Relaxed crystal structures

Y2SBr2 (R-3m), relaxed in r2SCAN+rVV10:
{"group": "R-3m", "cell": {"a": 3.942, "c": 28.998}, "sites": [["Y", "6c", 0, 0, 0.3831], ["S", "3a", 0, 0, 0], ["Br", "6c", 0, 0, 0.2206]]}

Zr2BBr2 (R-3m), relaxed in r2SCAN+rVV10:
{"group": "R-3m", "cell": {"a": 3.568, "c": 28.633}, "sites": [["Zr", "6c", 0, 0, 0.3776], ["B", "3a", 0, 0, 0], ["Br", "6c", 0, 0, 0.2231]]}

Zr2AsTe2 (R-3m), relaxed in r2SCAN+rVV10:
{"group": "R-3m", "cell": {"a": 3.901, "c": 29.794}, "sites": [["Zr", "6c", 0, 0, 0.3845], ["As", "3a", 0, 0, 0], ["Te", "6c", 0, 0, 0.2207]]}

Ni2SbTe2 (R-3m), relaxed in r2SCAN+rVV10:
{"group": "R-3m", "cell": {"a": 3.827, "c": 24.344}, "sites": [["Ni", "6c", 0, 0, 0.3952], ["Sb", "3a", 0, 0, 0], ["Te", "6c", 0, 0, 0.2218]]}

Ta2BS2 (R-3m), relaxed in r2SCAN+rVV10:
{"group": "R-3m", "cell": {"a": 3.313, "c": 25.764}, "sites": [["Ta", "6c", 0, 0, 0.3821], ["B", "3a", 0, 0, 0], ["S", "6c", 0, 0, 0.2236]]}

Ni2AlTe2 (R-3m), relaxed in r2SCAN+rVV10:
{"group": "R-3m", "cell": {"a": 4.02, "c": 20.862}, "sites": [["Ni", "6c", 0, 0, 0.3664], ["Al", "3a", 0, 0, 0], ["Te", "6c", 0, 0, 0.2407]]}

Pd2AlI2 (R-3m), relaxed in rev-vdW-DF2:
{"group": "R-3m", "cell": {"a": 4.05, "c": 26.054}, "sites": [["Pd", "6c", 0, 0, 0.3709], ["Al", "3a", 0, 0, 0], ["I", "6c", 0, 0, 0.2312]]}

Hf2BCl2 (R-3m), relaxed in r2SCAN+rVV10:
{"group": "R-3m", "cell": {"a": 3.456, "c": 26.927}, "sites": [["Hf", "6c", 0, 0, 0.3795], ["B", "3a", 0, 0, 0], ["Cl", "6c", 0, 0, 0.2228]]}

SnSb4 (R-3m), relaxed in rev-vdW-DF2:
{"group": "R-3m", "cell": {"a": 4.394, "c": 26.432}, "sites": [["Sb", "6c", 0, 0, 0.399], ["Sn", "3a", 0, 0, 0], ["Sb", "6c", 0, 0, 0.2001]]}

SnSb4 (R-3m), relaxed in r2SCAN+rVV10:
{"group": "R-3m", "cell": {"a": 4.363, "c": 26.224}, "sites": [["Sb", "6c", 0, 0, 0.3991], ["Sn", "3a", 0, 0, 0], ["Sb", "6c", 0, 0, 0.1997]]}

Ta2BS2 (R-3m), relaxed in r2SCAN+rVV10:
{"group": "R-3m", "cell": {"a": 3.315, "c": 25.188}, "sites": [["Ta", "6c", 0, 0, 0.3827], ["B", "3a", 0, 0, 0], ["S", "6c", 0, 0, 0.1125]]}

NaSn2As2 (R-3m), relaxed in r2SCAN+rVV10:
{"group": "R-3m", "cell": {"a": 4.011, "c": 27.405}, "sites": [["As", "6c", 0, 0, 0.4063], ["Na", "3a", 0, 0, 0], ["Sn", "6c", 0, 0, 0.211]]}

Hf2AsS2 (R-3m), relaxed in rev-vdW-DF2:
{"group": "R-3m", "cell": {"a": 3.687, "c": 26.986}, "sites": [["Hf", "6c", 0, 0, 0.3941], ["As", "3a", 0, 0, 0], ["S", "6c", 0, 0, 0.2206]]}

Ta2BSe2 (R-3m), relaxed in r2SCAN+rVV10:
{"group": "R-3m", "cell": {"a": 3.373, "c": 27.108}, "sites": [["Ta", "6c", 0, 0, 0.3785], ["B", "3a", 0, 0, 0], ["Se", "6c", 0, 0, 0.2246]]}
